Relaxed surfaces of CeCuPN (P4/nmm)

Miller indices refer to the conventional cell with roughly a = 4.0 Å, c = 8.1 Å. A slab's termination, or an adsorbate's site, needn't be the most stable one. Unless it was free, the lattice is the bulk crystal's, which may come from another functional.

A (301) slab (16 Ce, 16 Cu, 16 N and 16 P atoms), relaxed in r2SCAN:
64
Lattice="3.9472 0 0 0 24.768 0 0 0 26.6207" pbc="T T F"
N 0.987 3.738 7.921
Ce 2.96 4.669 8.19
P 2.96 8.453 8.465
Cu 0.987 7.565 8.685
N 0.987 11.942 8.986
P 0.987 23.263 8.968
Ce 2.96 12.824 9.287
Cu 2.96 24.012 9.392
Ce 0.987 2.174 9.692
N 2.96 3.234 9.811
P 2.96 16.605 9.828
Cu 0.987 15.715 9.958
P 0.987 5.968 10.265
N 0.987 19.897 10.449
Cu 2.96 7.204 10.457
Ce 0.987 10.218 10.573
Ce 2.96 20.843 10.649
N 2.96 11.287 10.82
Cu 0.987 23.792 11.255
P 2.96 0.269 11.38
P 0.987 14.036 11.455
Cu 2.96 15.237 11.734
N 0.987 2.963 11.795
Ce 2.96 4.083 12.043
Ce 0.987 18.308 12.057
N 2.96 19.377 12.317
Cu 0.987 6.95 12.357
P 2.96 8.193 12.537
N 0.987 10.937 12.802
P 0.987 22.091 12.826
Ce 2.96 12.02 13.026
Cu 2.96 23.359 13.03
Ce 0.987 1.556 13.595
Cu 0.987 14.985 13.591
N 2.96 2.639 13.819
P 2.96 16.254 13.795
P 0.987 5.384 14.084
Cu 2.96 6.627 14.264
N 0.987 18.968 14.304
Ce 0.987 9.493 14.577
Ce 2.96 20.036 14.563
N 2.96 10.614 14.825
Cu 0.987 23.108 14.887
P 0.987 13.307 15.24
P 2.96 24.308 15.166
Cu 2.96 14.552 15.366
N 0.987 2.29 15.801
Ce 2.96 3.359 16.048
Ce 0.987 17.501 15.972
Cu 0.987 6.373 16.164
N 2.96 18.447 16.172
P 2.96 7.608 16.356
Cu 2.96 22.629 16.663
N 0.987 10.342 16.809
P 0.987 21.74 16.793
Ce 2.96 11.403 16.929
Cu 0.987 14.333 17.228
Ce 0.987 0.753 17.334
N 2.96 1.634 17.634
P 2.96 15.081 17.653
Cu 2.96 6.012 17.935
P 0.987 5.123 18.156
Ce 0.987 8.907 18.43
N 2.96 9.838 18.7

A (100) slab (6 Ce, 6 Cu, 6 N and 6 P atoms), relaxed in r2SCAN:
24
Lattice="3.9472 0 0 0 8.1505 0 0 0 25.4479" pbc="T T F"
P 0.987 1.034 7.729
N 2.96 4.493 7.758
Ce 0.987 5.405 7.91
Cu 2.96 0.188 8.07
Ce 2.96 3.068 9.619
N 0.987 4.165 9.69
P 2.96 6.954 9.837
Cu 0.987 0.039 9.864
N 2.96 4.091 11.695
Cu 2.96 0.053 11.779
P 0.987 1.315 11.787
Ce 0.987 5.221 11.79
Ce 2.96 2.929 13.658
P 2.96 6.835 13.66
Cu 0.987 8.097 13.669
N 0.987 4.059 13.753
P 0.987 1.197 15.611
Cu 2.96 8.112 15.584
N 2.96 3.986 15.758
Ce 0.987 5.083 15.829
Cu 0.987 7.962 17.378
Ce 2.96 2.745 17.538
N 0.987 3.657 17.689
P 2.96 7.117 17.719
